Relaxed structures: Na2AgP

In Na2AgP, every Na atom was replaced by Li, Rb or In. Each began in the structure of Na2AgP, and the atoms and the lattice relaxed within its symmetry.

Na2AgP (Cmcm), relaxed in PBEsol (VASP):
{"group": "Cmcm", "cell": {"a": 8.637, "b": 7.07, "c": 5.548}, "sites": [["Ag", "4a", 0, 0, 0], ["Na", "8g", 0.1763, 0.358, 0.25], ["P", "4c", 0, 0.2798, 0.75]]}

Na2AgP (Cmcm), relaxed in revPBE0 (VASP):
{"group": "Cmcm", "cell": {"a": 8.743, "b": 7.211, "c": 5.669}, "sites": [["Ag", "4a", 0, 0, 0], ["Na", "8g", 0.1757, 0.3614, 0.25], ["P", "4c", 0, 0.2769, 0.75]]}

Na2AgP (Cmcm), relaxed in LDA (SIESTA):
{"group": "Cmcm", "cell": {"a": 8.458, "b": 6.974, "c": 5.477}, "sites": [["Ag", "4a", 0, 0, 0], ["Na", "8g", 0.1773, 0.3551, 0.25], ["P", "4c", 0, 0.2861, 0.75]]}

Li2AgP (Cmcm), unstable to distortion according to a learned potential, relaxed in PBEsol (VASP):
{"group": "Cmcm", "cell": {"a": 7.462, "b": 6.475, "c": 5.348}, "sites": [["Ag", "4a", 0, 0, 0], ["Li", "8g", 0.1807, 0.3523, 0.25], ["P", "4c", 0, 0.3097, 0.75]]}

Li2AgP (Cmcm), unstable to distortion according to a learned potential, relaxed in r2SCAN (VASP):
{"group": "Cmcm", "cell": {"a": 7.491, "b": 6.562, "c": 5.396}, "sites": [["Ag", "4a", 0, 0, 0], ["Li", "8g", 0.18, 0.3547, 0.25], ["P", "4c", 0, 0.3067, 0.75]]}

Rb2AgP (Cmcm), relaxed in r2SCAN (VASP):
{"group": "Cmcm", "cell": {"a": 10.348, "b": 7.896, "c": 6.128}, "sites": [["Ag", "4a", 0, 0, 0], ["P", "4c", 0, 0.2413, 0.75], ["Rb", "8g", 0.1698, 0.3592, 0.25]]}

Rb2AgP (Cmcm), relaxed in MS-PBEl (VASP):
{"group": "Cmcm", "cell": {"a": 10.545, "b": 7.987, "c": 6.268}, "sites": [["Ag", "4a", 0, 0, 0], ["P", "4c", 0, 0.2358, 0.75], ["Rb", "8g", 0.1706, 0.3571, 0.25]]}

Rb2AgP (Cmcm), relaxed in revPBE0 (VASP):
{"group": "Cmcm", "cell": {"a": 10.511, "b": 7.996, "c": 6.296}, "sites": [["Ag", "4a", 0, 0, 0], ["P", "4c", 0, 0.2376, 0.75], ["Rb", "8g", 0.1704, 0.3593, 0.25]]}

In2AgP (Cmcm), unstable to distortion according to a learned potential, relaxed in MS-PBEl (VASP):
{"group": "Cmcm", "cell": {"a": 10.937, "b": 5.85, "c": 5.618}, "sites": [["Ag", "4a", 0, 0, 0], ["In", "8g", 0.1733, 0.3212, 0.75], ["P", "4c", 0, 0.3407, 0.25]]}

In2AgP (Cmcm), unstable to distortion according to a learned potential, relaxed in LDA (SIESTA):
{"group": "Cmcm", "cell": {"a": 9.872, "b": 5.99, "c": 5.594}, "sites": [["Ag", "4a", 0, 0, 0], ["In", "8g", 0.1842, 0.3157, 0.25], ["P", "4c", 0, 0.3404, 0.75]]}

In2AgP (Cmcm), held on the lattice of Na2AgP, relaxed in PBEsol (VASP):
{"group": "Cmcm", "cell": {"a": 8.636, "b": 7.065, "c": 5.556}, "sites": [["Ag", "4a", 0, 0, 0], ["In", "8g", 0.185, 0.3529, 0.25], ["P", "4c", 0, 0.2984, 0.75]]}

In2AgP (Cmcm), held on the lattice of Na2AgP, relaxed in r2SCAN (VASP):
{"group": "Cmcm", "cell": {"a": 8.608, "b": 7.141, "c": 5.57}, "sites": [["Ag", "4a", 0, 0, 0], ["In", "8g", 0.1846, 0.3555, 0.25], ["P", "4c", 0, 0.2973, 0.75]]}

In2AgP (Cmcm), held on the lattice of Na2AgP, relaxed in MS-PBEl (VASP):
{"group": "Cmcm", "cell": {"a": 8.765, "b": 7.181, "c": 5.635}, "sites": [["Ag", "4a", 0, 0, 0], ["In", "8g", 0.1849, 0.3544, 0.25], ["P", "4c", 0, 0.291, 0.75]]}
